Relaxed structures from a DFT study of an adlayer of C2H5 on Cu(111)

They can include metastable forms and reference structures, such as a clean host or a free molecule. Learned potentials proposed many of the starting structures, and made any amorphous part.

A slab (C12Cu64H30), relaxed in rev-vdW-DF2 with the first 32 atoms held:
106
Lattice="10.2041 0 0 -5.102 8.837 0 0 0 22.5" pbc="T T F"
Cu 1.276 0.736 6
Cu 3.826 0.736 6
Cu 6.378 0.736 6
Cu 8.929 0.736 6
Cu 0 2.946 6
Cu 2.551 2.946 6
Cu 5.102 2.946 6
Cu 7.653 2.946 6
Cu -1.276 5.155 6
Cu 1.275 5.155 6
Cu 3.826 5.155 6
Cu 6.378 5.155 6
Cu -2.551 7.364 6
Cu 0 7.364 6
Cu 2.551 7.364 6
Cu 5.102 7.364 6
Cu 0 0 8.083
Cu 2.551 0 8.083
Cu 5.102 0 8.083
Cu 7.653 0 8.083
Cu -1.276 2.209 8.083
Cu 1.275 2.209 8.083
Cu 3.826 2.209 8.083
Cu 6.378 2.209 8.083
Cu -2.551 4.418 8.083
Cu 0 4.418 8.083
Cu 2.551 4.418 8.083
Cu 5.102 4.418 8.083
Cu -3.827 6.628 8.083
Cu -1.276 6.628 8.083
Cu 1.276 6.628 8.083
Cu 3.826 6.628 8.083
Cu -0.025 1.475 10.149
Cu 5.049 1.489 10.141
Cu 7.624 1.481 10.137
Cu -1.315 3.677 10.113
Cu 3.799 3.704 10.121
Cu -2.604 5.907 10.14
Cu -0.029 5.9 10.137
Cu 2.526 5.894 10.149
Cu -3.854 8.122 10.121
Cu 1.236 8.096 10.113
Cu 2.542 1.49 10.243
Cu 1.268 3.718 10.185
Cu 6.349 3.708 10.198
Cu 5.093 5.909 10.243
Cu -1.304 8.127 10.197
Cu 3.819 8.137 10.185
Cu 6.308 0.709 12.097
Cu 5.026 2.95 12.149
Cu -0.018 2.975 12.136
Cu -1.345 5.128 12.097
Cu -2.626 7.368 12.148
Cu 2.533 7.393 12.136
Cu 1.221 0.769 12.208
Cu 7.605 2.912 12.223
Cu 3.772 5.187 12.209
Cu -0.049 7.331 12.223
Cu 8.835 0.819 12.339
Cu 2.539 3.016 12.294
Cu 1.182 5.238 12.338
Cu 5.09 7.435 12.294
Cu 3.847 0.682 12.478
Cu 6.398 5.101 12.477
C 3.562 3.805 13.973
C -4.097 8.225 13.975
C 8.204 1.645 14.148
C 0.552 6.061 14.148
H 1.14 0.478 14.172
H 7.317 2.309 14.187
H 4.57 3.395 14.161
H 3.701 4.894 14.172
H -0.337 6.723 14.188
H -3.09 7.817 14.163
H 5.641 0.122 14.367
C 4.635 0.572 14.386
H -2.009 4.546 14.366
C 7.188 4.993 14.385
H 7.807 0.7 14.554
H 4.806 1.635 14.605
H -0.429 3.097 14.628
H 0.159 5.113 14.552
H -2.848 6.057 14.603
H 2.117 7.519 14.63
H 2.401 2.188 14.89
H 4.946 6.608 14.891
C 2.615 3.254 15.045
C 5.16 7.673 15.047
C -0.928 2.22 15.072
H 1.655 3.782 15.053
C 1.624 6.637 15.071
H 4.2 8.201 15.056
H -0.14 1.493 15.303
H 2.416 5.912 15.297
H 6.276 3.285 15.456
H -1.381 7.701 15.455
C 6.421 4.372 15.554
C -1.235 8.787 15.553
H 2.874 0.397 15.703
H 5.429 4.817 15.705
H -1.365 2.544 16.035
H 3.07 3.356 16.05
H 1.188 6.954 16.038
H 5.614 7.774 16.052
H 4.431 0.106 16.493
H 6.987 4.527 16.492

A slab (C12Cu64H30), relaxed in rev-vdW-DF2 with the first 32 atoms held:
106
Lattice="10.2041 0 0 -5.102 8.837 0 0 0 22.5" pbc="T T F"
Cu 1.276 0.736 6
Cu 3.826 0.736 6
Cu 6.378 0.736 6
Cu 8.929 0.736 6
Cu 0 2.946 6
Cu 2.551 2.946 6
Cu 5.102 2.946 6
Cu 7.653 2.946 6
Cu -1.276 5.155 6
Cu 1.275 5.155 6
Cu 3.826 5.155 6
Cu 6.378 5.155 6
Cu -2.551 7.364 6
Cu 0 7.364 6
Cu 2.551 7.364 6
Cu 5.102 7.364 6
Cu 0 0 8.083
Cu 2.551 0 8.083
Cu 5.102 0 8.083
Cu 7.653 0 8.083
Cu -1.276 2.209 8.083
Cu 1.275 2.209 8.083
Cu 3.826 2.209 8.083
Cu 6.378 2.209 8.083
Cu -2.551 4.418 8.083
Cu 0 4.418 8.083
Cu 2.551 4.418 8.083
Cu 5.102 4.418 8.083
Cu -3.827 6.628 8.083
Cu -1.276 6.628 8.083
Cu 1.276 6.628 8.083
Cu 3.826 6.628 8.083
Cu 5.09 1.472 10.145
Cu -1.315 3.698 10.129
Cu 1.247 3.687 10.135
Cu 3.809 3.69 10.126
Cu 2.533 5.901 10.132
Cu -3.832 8.117 10.138
Cu -1.317 8.103 10.141
Cu 1.236 8.129 10.138
Cu 3.807 8.126 10.123
Cu -0.046 1.482 10.187
Cu 2.529 1.524 10.177
Cu 7.623 1.46 10.234
Cu 6.368 3.72 10.155
Cu -0.045 5.88 10.173
Cu 5.096 5.904 10.159
Cu -2.582 5.924 10.304
Cu 5.085 2.941 12.139
Cu 2.503 7.378 12.111
Cu 5.077 7.384 12.13
Cu 1.246 0.779 12.171
Cu 3.821 0.772 12.155
Cu -0.042 2.972 12.16
Cu 7.609 2.967 12.179
Cu 1.258 5.186 12.185
Cu 3.817 5.168 12.166
Cu -0.048 7.338 12.155
Cu 2.531 3.052 12.313
Cu 6.298 0.713 12.382
Cu 8.907 0.679 12.364
Cu -1.306 5.113 12.367
Cu 6.283 5.161 12.385
Cu -2.581 7.457 12.423
C -1.13 3.761 13.994
H 3.342 0.54 14.123
H 1.615 0.72 14.052
H -0.306 3.01 14.071
C 2.411 4.246 14.06
C -2.688 8.772 14.068
H 8.17 3.138 14.162
H 1.583 4.982 14.171
H 4.913 7.87 14.191
C 4.056 8.57 14.172
H 3.314 4.85 14.253
C 5.802 5.276 14.346
H 3.169 7.934 14.326
C 5.889 0.599 14.362
H 4.923 5.916 14.516
H 5.055 1.268 14.614
H 6.667 5.877 14.647
H -0.258 7.53 14.601
H 6.797 1.098 14.726
H 4.903 3.344 14.838
H 1.473 7.427 14.928
C 0.594 8.082 15.03
H 3.051 2.471 15.203
H 1.301 2.72 15.185
C 2.266 3.241 15.21
H 6.624 3.433 15.202
C 5.695 4.016 15.191
C -0.978 4.678 15.213
H -0.089 5.32 15.152
H -1.849 5.332 15.337
C 9.319 0.662 15.377
H 0.078 1.19 15.367
H 8.53 1.424 15.447
C -2.829 8.108 15.446
H -2.074 7.332 15.617
H -3.818 7.658 15.599
H -0.889 4.076 16.137
H 0.395 8.192 16.115
H 2.408 0.031 16.239
H 2.329 3.763 16.184
H 5.462 4.268 16.244
H 9.285 0.078 16.315

A slab (C12Cu64H30), relaxed in rev-vdW-DF2 with the first 32 atoms held:
106
Lattice="10.2041 0 0 -5.102 8.837 0 0 0 22.5" pbc="T T F"
Cu 1.276 0.736 6
Cu 3.826 0.736 6
Cu 6.378 0.736 6
Cu 8.929 0.736 6
Cu 0 2.946 6
Cu 2.551 2.946 6
Cu 5.102 2.946 6
Cu 7.653 2.946 6
Cu -1.276 5.155 6
Cu 1.275 5.155 6
Cu 3.826 5.155 6
Cu 6.378 5.155 6
Cu -2.551 7.364 6
Cu 0 7.364 6
Cu 2.551 7.364 6
Cu 5.102 7.364 6
Cu 0 0 8.083
Cu 2.551 0 8.083
Cu 5.102 0 8.083
Cu 7.653 0 8.083
Cu -1.276 2.209 8.083
Cu 1.275 2.209 8.083
Cu 3.826 2.209 8.083
Cu 6.378 2.209 8.083
Cu -2.551 4.418 8.083
Cu 0 4.418 8.083
Cu 2.551 4.418 8.083
Cu 5.102 4.418 8.083
Cu -3.827 6.628 8.083
Cu -1.276 6.628 8.083
Cu 1.276 6.628 8.083
Cu 3.826 6.628 8.083
Cu -0.005 1.499 10.143
Cu 5.066 1.488 10.123
Cu 7.639 1.494 10.119
Cu -2.564 5.917 10.131
Cu 1.252 8.107 10.123
Cu 3.813 8.106 10.126
Cu 2.51 1.492 10.179
Cu -1.325 3.698 10.205
Cu 1.249 3.723 10.189
Cu 3.809 3.733 10.173
Cu 6.359 3.673 10.184
Cu -0.037 5.887 10.176
Cu 2.517 5.875 10.157
Cu 5.103 5.892 10.152
Cu -3.86 8.147 10.201
Cu -1.306 8.152 10.175
Cu 6.336 0.724 12.125
Cu 8.925 0.722 12.129
Cu 2.498 7.373 12.115
Cu -0.025 2.967 12.178
Cu 2.518 3.023 12.175
Cu 5.056 2.955 12.183
Cu 6.408 5.144 12.193
Cu -2.56 7.424 12.171
Cu -0.039 7.413 12.157
Cu 5.081 7.351 12.185
Cu 3.782 0.824 12.327
Cu 7.623 2.81 12.344
Cu -1.362 5.196 12.291
Cu 3.83 5.251 12.335
Cu 1.184 0.76 12.443
Cu 1.182 5.201 12.418
C 7.476 1.527 14.033
C 4.076 2.058 14.037
C -2.582 5.335 14.022
H 6.602 0.829 14.055
H 8.336 0.831 14.116
H 6.643 4.819 14.132
C 4.22 6.444 14.067
H -0.079 2.272 14.246
H 4.997 2.674 14.153
H 5.146 7.052 14.175
C 0.677 1.464 14.31
H 3.263 2.765 14.282
C 0.88 5.821 14.34
H 3.406 7.164 14.261
H -1.881 4.572 14.391
H 0.073 6.571 14.381
H 1.616 1.98 14.545
H -2.979 7.456 14.48
H 1.799 6.378 14.557
H 4.875 0.203 14.937
C -2.564 6.547 14.95
C 4.108 0.972 15.12
H 5.072 4.722 15.148
H 3.144 0.455 15.19
H 3.311 4.812 15.214
C 4.224 5.418 15.205
H -0.287 4.223 15.3
H -1.546 6.798 15.274
H 4.483 8.834 15.348
C 7.424 2.296 15.36
H 6.598 3.019 15.41
H 1.452 4.014 15.448
C 0.656 4.771 15.422
C 0.306 0.572 15.494
H 8.356 2.846 15.552
H -4.005 8.687 15.735
H -3.159 6.353 15.862
H 4.317 1.421 16.11
H 7.291 1.591 16.201
H 4.288 5.931 16.183
H 0.155 1.193 16.397
H 0.623 5.247 16.422

A slab (C12Cu64H30), relaxed in rev-vdW-DF2 with the first 32 atoms held:
106
Lattice="10.2041 0 0 -5.102 8.837 0 0 0 22.5" pbc="T T F"
Cu 1.276 0.736 6
Cu 3.826 0.736 6
Cu 6.378 0.736 6
Cu 8.929 0.736 6
Cu 0 2.946 6
Cu 2.551 2.946 6
Cu 5.102 2.946 6
Cu 7.653 2.946 6
Cu -1.276 5.155 6
Cu 1.275 5.155 6
Cu 3.826 5.155 6
Cu 6.378 5.155 6
Cu -2.551 7.364 6
Cu 0 7.364 6
Cu 2.551 7.364 6
Cu 5.102 7.364 6
Cu 0 0 8.083
Cu 2.551 0 8.083
Cu 5.102 0 8.083
Cu 7.653 0 8.083
Cu -1.276 2.209 8.083
Cu 1.275 2.209 8.083
Cu 3.826 2.209 8.083
Cu 6.378 2.209 8.083
Cu -2.551 4.418 8.083
Cu 0 4.418 8.083
Cu 2.551 4.418 8.083
Cu 5.102 4.418 8.083
Cu -3.827 6.628 8.083
Cu -1.276 6.628 8.083
Cu 1.276 6.628 8.083
Cu 3.826 6.628 8.083
Cu 2.523 1.503 10.13
Cu 5.081 1.502 10.13
Cu 7.636 1.477 10.132
Cu -1.306 3.699 10.134
Cu -2.582 5.907 10.13
Cu -1.301 8.121 10.129
Cu 1.267 8.102 10.143
Cu -0.037 1.475 10.17
Cu 1.264 3.725 10.171
Cu 3.814 3.712 10.241
Cu 6.318 3.699 10.187
Cu -0.036 5.871 10.165
Cu 2.514 5.888 10.17
Cu 5.1 5.898 10.161
Cu -3.878 8.148 10.186
Cu 3.805 8.139 10.176
Cu 3.787 0.739 12.144
Cu 7.613 2.923 12.123
Cu -0.05 2.983 12.132
Cu -2.58 7.41 12.14
Cu -0.05 7.368 12.125
Cu 6.35 0.721 12.152
Cu 2.515 2.993 12.21
Cu -1.365 5.167 12.238
Cu 2.51 7.369 12.171
Cu 5.104 7.387 12.198
Cu 1.261 0.819 12.317
Cu 3.831 5.214 12.283
Cu 6.411 5.157 12.305
Cu 8.85 0.798 12.421
Cu 5.066 2.862 12.376
Cu 1.154 5.198 12.453
C 3.975 6.659 13.917
C 4.994 1.488 14.023
C 1.579 1.993 14.032
H 4.114 0.801 14.076
H 5.846 0.777 14.098
C -2.709 5.096 14.115
H 3.098 7.31 14.1
H 4.825 7.353 14.131
H 2.48 2.635 14.173
H 0.74 2.683 14.203
H -1.737 4.581 14.231
C 8.396 1.491 14.317
H 7.596 2.253 14.28
C 0.688 5.817 14.372
H -0.19 6.484 14.364
H 6.78 4.334 14.468
H -0.899 2.047 14.579
H 1.538 6.476 14.591
H -2.116 7.14 14.646
H 3.197 4.83 14.834
H 4.943 5.042 15.021
C 3.987 5.575 14.995
C -2.738 6.316 15.033
H 0.715 0.281 15.094
H 2.482 0.331 15.153
C 1.58 0.956 15.159
H -3.751 6.718 15.16
C 4.98 2.277 15.339
H 2.073 8.754 15.291
H 4.091 2.912 15.436
H -0.323 4.141 15.409
C 8.07 0.534 15.468
H 5.864 2.921 15.452
C 0.531 4.826 15.526
H 1.424 4.203 15.675
H 3.797 8.684 15.688
H 3.819 6.019 15.996
H -2.355 6.064 16.04
H 1.531 1.46 16.143
H 4.981 1.581 16.198
H 7.88 1.111 16.393
H 0.363 5.377 16.471

A slab (C14Cu64H35), relaxed in rev-vdW-DF2 with the first 32 atoms held:
113
Lattice="10.2041 0 0 -5.102 8.837 0 0 0 22.5" pbc="T T F"
Cu 1.276 0.736 6
Cu 3.826 0.736 6
Cu 6.378 0.736 6
Cu 8.929 0.736 6
Cu 0 2.946 6
Cu 2.551 2.946 6
Cu 5.102 2.946 6
Cu 7.653 2.946 6
Cu -1.276 5.155 6
Cu 1.275 5.155 6
Cu 3.826 5.155 6
Cu 6.378 5.155 6
Cu -2.551 7.364 6
Cu 0 7.364 6
Cu 2.551 7.364 6
Cu 5.102 7.364 6
Cu 0 0 8.083
Cu 2.551 0 8.083
Cu 5.102 0 8.083
Cu 7.653 0 8.083
Cu -1.276 2.209 8.083
Cu 1.275 2.209 8.083
Cu 3.826 2.209 8.083
Cu 6.378 2.209 8.083
Cu -2.551 4.418 8.083
Cu 0 4.418 8.083
Cu 2.551 4.418 8.083
Cu 5.102 4.418 8.083
Cu -3.827 6.628 8.083
Cu -1.276 6.628 8.083
Cu 1.276 6.628 8.083
Cu 3.826 6.628 8.083
Cu -0.013 1.465 10.145
Cu 2.532 1.459 10.134
Cu -1.314 3.67 10.142
Cu 1.257 3.706 10.14
Cu 3.816 3.684 10.141
Cu -2.571 5.9 10.134
Cu -0.017 5.901 10.126
Cu -1.316 8.087 10.149
Cu 1.261 8.135 10.143
Cu 3.81 8.118 10.131
Cu 5.089 1.526 10.19
Cu 7.595 1.49 10.217
Cu 6.362 3.69 10.235
Cu 2.529 5.883 10.155
Cu 5.093 5.933 10.167
Cu -3.855 8.117 10.257
Cu 3.785 0.715 12.135
Cu 2.517 2.938 12.131
Cu -0.025 2.951 12.135
Cu -1.298 5.144 12.137
Cu 2.512 7.357 12.135
Cu 8.891 0.763 12.17
Cu 3.826 5.166 12.163
Cu 6.386 5.236 12.205
Cu -0.002 7.358 12.151
Cu 1.224 5.168 12.287
Cu -2.551 7.316 12.323
Cu 4.946 7.455 12.337
Cu 6.247 0.741 12.357
Cu 1.309 0.805 12.351
Cu 7.689 2.936 12.38
Cu 5.034 3.075 12.387
H 3.621 4.984 14.038
H 2.639 7.557 14.01
C 3.667 8.005 14.002
H 8.528 0.253 14.098
C 5.176 0.521 14.139
C 4.035 3.943 14.082
C 0.428 5.542 14.118
H -0.861 8.759 14.125
C 1.158 1.576 14.235
H 0.947 2.659 14.249
H 3.112 3.338 14.163
H -0.495 4.94 14.203
H 6.259 5.882 14.203
H 0.072 6.585 14.204
C -3.163 6.67 14.171
H 4.828 1.554 14.289
H -3.743 7.601 14.258
H 0.183 1.105 14.407
C 7.625 3.094 14.39
H 6.695 2.532 14.526
H 7.36 4.154 14.462
C 1.299 5.249 15.339
C 5.962 0.104 15.384
C 2.082 1.237 15.399
H 3.053 1.742 15.35
H 1.599 4.194 15.405
H 2.22 5.848 15.357
C -2.306 6.527 15.428
H 4.539 6.528 15.395
C 4.265 7.589 15.355
H 1.135 7.879 15.383
H 2.285 0.163 15.476
H 6.884 0.683 15.515
C 8.588 2.747 15.512
H -0.667 3.297 15.466
C 4.722 3.879 15.456
H 5.606 4.525 15.529
H -1.847 5.537 15.535
H -1.495 7.267 15.482
H 8.838 1.678 15.564
H 5.16 8.17 15.614
H 5.047 2.865 15.73
H 4.009 4.205 16.236
H 3.526 7.771 16.158
H 5.342 0.273 16.286
H 0.742 5.486 16.267
H -2.941 6.681 16.323
H 1.607 1.546 16.352
H 8.118 3.004 16.483

A slab (C14Cu64H35), relaxed in rev-vdW-DF2 with the first 32 atoms held:
113
Lattice="10.2041 0 0 -5.102 8.837 0 0 0 22.5" pbc="T T F"
Cu 1.276 0.736 6
Cu 3.826 0.736 6
Cu 6.378 0.736 6
Cu 8.929 0.736 6
Cu 0 2.946 6
Cu 2.551 2.946 6
Cu 5.102 2.946 6
Cu 7.653 2.946 6
Cu -1.276 5.155 6
Cu 1.275 5.155 6
Cu 3.826 5.155 6
Cu 6.378 5.155 6
Cu -2.551 7.364 6
Cu 0 7.364 6
Cu 2.551 7.364 6
Cu 5.102 7.364 6
Cu 0 0 8.083
Cu 2.551 0 8.083
Cu 5.102 0 8.083
Cu 7.653 0 8.083
Cu -1.276 2.209 8.083
Cu 1.275 2.209 8.083
Cu 3.826 2.209 8.083
Cu 6.378 2.209 8.083
Cu -2.551 4.418 8.083
Cu 0 4.418 8.083
Cu 2.551 4.418 8.083
Cu 5.102 4.418 8.083
Cu -3.827 6.628 8.083
Cu -1.276 6.628 8.083
Cu 1.276 6.628 8.083
Cu 3.826 6.628 8.083
Cu -0.014 1.468 10.146
Cu 2.532 1.46 10.136
Cu -1.315 3.672 10.142
Cu 1.257 3.709 10.139
Cu 3.815 3.687 10.142
Cu -2.571 5.903 10.134
Cu -0.019 5.903 10.123
Cu 1.259 8.139 10.143
Cu 3.809 8.121 10.131
Cu 5.087 1.53 10.19
Cu 7.594 1.494 10.217
Cu 6.361 3.693 10.235
Cu 2.528 5.886 10.155
Cu 5.091 5.937 10.166
Cu -1.317 8.09 10.15
Cu -3.855 8.12 10.258
Cu 3.786 0.717 12.14
Cu 2.516 2.944 12.13
Cu -0.026 2.956 12.134
Cu -1.3 5.147 12.136
Cu -0.003 7.359 12.149
Cu 2.511 7.365 12.134
Cu 8.889 0.77 12.17
Cu 3.824 5.174 12.164
Cu 6.381 5.244 12.202
Cu 1.221 5.176 12.283
Cu -2.554 7.322 12.326
Cu 4.945 7.463 12.337
Cu 1.308 0.813 12.353
Cu 6.242 0.753 12.354
Cu 7.687 2.947 12.383
Cu 5.032 3.086 12.39
H 3.607 5.011 14.035
H 2.626 7.586 14.007
C 3.655 8.033 13.998
H 8.516 0.281 14.091
C 5.164 0.58 14.135
C 4.029 3.972 14.084
C 0.41 5.58 14.104
H -0.885 8.836 14.127
C 1.146 1.607 14.229
H 0.935 2.691 14.235
H 3.11 3.362 14.167
H -0.515 4.982 14.194
H 6.261 5.918 14.214
H 0.057 6.625 14.189
C -3.167 6.712 14.18
H 4.839 1.618 14.29
H -3.752 7.64 14.265
H 0.169 1.139 14.404
C 7.623 3.136 14.391
H 6.687 2.585 14.53
H 7.369 4.2 14.461
H 3.043 1.769 15.345
C 1.282 5.289 15.325
H 2.203 5.888 15.341
C 5.948 0.145 15.376
C 2.064 1.279 15.401
H 1.582 4.234 15.391
C -2.306 6.578 15.435
H 4.529 6.561 15.396
C 4.251 7.621 15.354
H 1.109 7.918 15.37
H 2.253 0.204 15.497
H 6.877 0.714 15.506
C 8.584 2.784 15.513
H -0.667 3.327 15.466
C 4.715 3.92 15.459
H 5.599 4.566 15.528
H -1.844 5.589 15.545
H -1.496 7.319 15.483
H 8.827 1.713 15.565
H 5.143 8.206 15.613
H 5.038 2.909 15.743
H 4.001 4.254 16.236
H 3.509 7.801 16.154
H 5.334 0.317 16.282
H 1.592 1.61 16.347
H 0.725 5.526 16.253
H -2.938 6.734 16.331
H 8.116 3.044 16.484

A slab (C14Cu64H35), relaxed in rev-vdW-DF2 with the first 32 atoms held:
113
Lattice="10.2041 0 0 -5.102 8.837 0 0 0 22.5" pbc="T T F"
Cu 1.276 0.736 6
Cu 3.826 0.736 6
Cu 6.378 0.736 6
Cu 8.929 0.736 6
Cu 0 2.946 6
Cu 2.551 2.946 6
Cu 5.102 2.946 6
Cu 7.653 2.946 6
Cu -1.276 5.155 6
Cu 1.275 5.155 6
Cu 3.826 5.155 6
Cu 6.378 5.155 6
Cu -2.551 7.364 6
Cu 0 7.364 6
Cu 2.551 7.364 6
Cu 5.102 7.364 6
Cu 0 0 8.083
Cu 2.551 0 8.083
Cu 5.102 0 8.083
Cu 7.653 0 8.083
Cu -1.276 2.209 8.083
Cu 1.275 2.209 8.083
Cu 3.826 2.209 8.083
Cu 6.378 2.209 8.083
Cu -2.551 4.418 8.083
Cu 0 4.418 8.083
Cu 2.551 4.418 8.083
Cu 5.102 4.418 8.083
Cu -3.827 6.628 8.083
Cu -1.276 6.628 8.083
Cu 1.276 6.628 8.083
Cu 3.826 6.628 8.083
Cu 5.086 1.465 10.145
Cu -1.307 3.7 10.123
Cu 1.271 3.696 10.148
Cu 3.816 3.684 10.132
Cu 2.54 5.922 10.141
Cu -3.839 8.109 10.134
Cu -1.303 8.095 10.134
Cu -0.035 1.489 10.162
Cu 2.522 1.503 10.159
Cu 7.64 1.462 10.206
Cu 6.356 3.718 10.155
Cu -0.05 5.886 10.15
Cu 5.096 5.898 10.159
Cu 1.26 8.128 10.189
Cu 3.764 8.114 10.188
Cu -2.582 5.917 10.305
Cu 3.82 0.73 12.144
Cu 7.633 2.991 12.13
Cu 1.262 5.173 12.139
Cu -0.065 7.36 12.144
Cu 5.07 7.362 12.115
Cu 1.225 0.773 12.165
Cu 5.084 2.924 12.16
Cu -0.009 2.997 12.167
Cu 3.807 5.159 12.156
Cu 8.96 0.738 12.324
Cu 2.553 2.99 12.288
Cu 6.311 0.771 12.354
Cu -1.299 5.119 12.37
Cu 6.287 5.141 12.414
Cu 2.455 7.329 12.374
Cu -2.566 7.458 12.386
H 3.523 0.646 14.026
H 1.788 0.735 14.043
C -1.124 3.861 14.041
H 1.294 5.488 14.031
C -2.484 8.828 14.011
H -0.305 3.107 14.101
C 3.26 3.573 14.104
C 1.539 6.576 14.094
C 9.486 0.028 14.173
H 8.17 3.244 14.168
H 3.496 4.653 14.16
H 0.543 7.053 14.209
H 5.211 8.133 14.166
C 6.32 1.447 14.274
H 6.287 2.545 14.298
H 4.232 3.08 14.259
H 3.477 8.265 14.298
H 7.372 1.173 14.41
C 5.96 5.524 14.386
H -3.357 6.171 14.407
H 5.093 6.198 14.447
H 1.358 3.668 15.209
C 2.363 3.239 15.293
C -1.002 4.724 15.301
H -0.071 5.297 15.339
C 5.5 0.913 15.439
C 9.667 0.902 15.412
H 0.382 1.499 15.392
H 2.254 2.156 15.426
H -1.826 5.436 15.39
H 3.3 6.346 15.419
C 2.271 6.733 15.438
C -2.488 8.158 15.393
H 0.206 8.671 15.386
H 4.53 1.419 15.538
H -1.689 7.412 15.495
H 8.832 1.6 15.571
H 6.755 3.876 15.632
C 5.961 4.632 15.621
H -3.445 7.668 15.615
H 5.007 4.112 15.774
H 2.317 7.781 15.762
H 2.776 0.077 16.183
H 2.803 3.633 16.23
H -1.029 4.082 16.202
H 1.732 6.18 16.23
H 9.721 0.259 16.312
H 6.041 1.097 16.388
H 6.121 5.261 16.52

A slab (C14Cu64H35), relaxed in rev-vdW-DF2 with the first 32 atoms held:
113
Lattice="10.2041 0 0 -5.102 8.837 0 0 0 22.5" pbc="T T F"
Cu 1.276 0.736 6
Cu 3.826 0.736 6
Cu 6.378 0.736 6
Cu 8.929 0.736 6
Cu 0 2.946 6
Cu 2.551 2.946 6
Cu 5.102 2.946 6
Cu 7.653 2.946 6
Cu -1.276 5.155 6
Cu 1.275 5.155 6
Cu 3.826 5.155 6
Cu 6.378 5.155 6
Cu -2.551 7.364 6
Cu 0 7.364 6
Cu 2.551 7.364 6
Cu 5.102 7.364 6
Cu 0 0 8.083
Cu 2.551 0 8.083
Cu 5.102 0 8.083
Cu 7.653 0 8.083
Cu -1.276 2.209 8.083
Cu 1.275 2.209 8.083
Cu 3.826 2.209 8.083
Cu 6.378 2.209 8.083
Cu -2.551 4.418 8.083
Cu 0 4.418 8.083
Cu 2.551 4.418 8.083
Cu 5.102 4.418 8.083
Cu -3.827 6.628 8.083
Cu -1.276 6.628 8.083
Cu 1.276 6.628 8.083
Cu 3.826 6.628 8.083
Cu 2.544 1.494 10.137
Cu 5.088 1.493 10.119
Cu -1.298 3.692 10.128
Cu 5.076 5.908 10.131
Cu 3.799 8.117 10.11
Cu -0.031 1.474 10.152
Cu 7.625 1.483 10.219
Cu 1.269 3.723 10.178
Cu 3.773 3.687 10.181
Cu 6.373 3.702 10.156
Cu -2.6 5.908 10.237
Cu -0.045 5.878 10.164
Cu 2.536 5.905 10.191
Cu -3.806 8.121 10.164
Cu -1.295 8.073 10.171
Cu 1.248 8.132 10.166
Cu 3.812 0.712 12.12
Cu -0.052 2.99 12.12
Cu 5.068 2.963 12.139
Cu 5.092 7.443 12.101
Cu 1.3 0.767 12.176
Cu 3.798 5.128 12.248
Cu 0 7.334 12.196
Cu 2.561 7.441 12.179
Cu 8.94 0.699 12.278
Cu 6.249 0.805 12.307
Cu 7.697 2.968 12.255
Cu -1.361 5.109 12.259
Cu 6.219 5.181 12.268
Cu 1.254 5.253 12.316
Cu 2.473 2.931 12.358
Cu -2.561 7.339 12.443
H 4.066 1.184 14.005
H 0.774 1.331 13.973
C 5.146 1.445 13.991
C 1.417 2.244 14.037
H 5.09 2.553 14.077
H 0.662 3.05 14.117
C 4.931 5.473 14.057
H 3.976 6.04 14.053
C 0.57 6.062 14.107
C 3.352 8.77 14.129
H 7.019 3.271 14.198
C 7.996 3.788 14.152
H 5.691 6.267 14.161
H 0.227 7.115 14.218
H 2.499 8.063 14.175
H 7.962 0.91 14.257
H -2.474 4.849 14.273
H -0.341 5.476 14.285
C -2.486 7.74 14.446
H -3.364 8.395 14.541
H -1.604 8.389 14.497
H 1.97 4.758 15.166
C 1.558 5.77 15.237
C 5.692 0.96 15.344
H -1.1 2.285 15.316
H 4.184 3.813 15.265
C 4.928 4.613 15.316
H 2.408 6.463 15.257
H 4.72 7.534 15.345
C 4.241 8.519 15.345
H -0.063 0.428 15.449
C 2.103 2.149 15.405
C -1.395 3.34 15.362
H 0.728 8.707 15.389
H 2.762 1.277 15.489
H -0.48 3.928 15.518
H 5.899 4.147 15.528
H 6.656 1.422 15.598
H 2.691 3.037 15.655
H -1.522 6.218 15.712
C -2.437 6.824 15.665
H -3.294 6.144 15.753
H 4.986 1.234 16.151
H 1.34 2.049 16.201
H 4.672 5.233 16.197
H 1.055 5.856 16.221
H -2.002 3.469 16.279
H 3.63 8.58 16.268
H -2.445 7.447 16.582
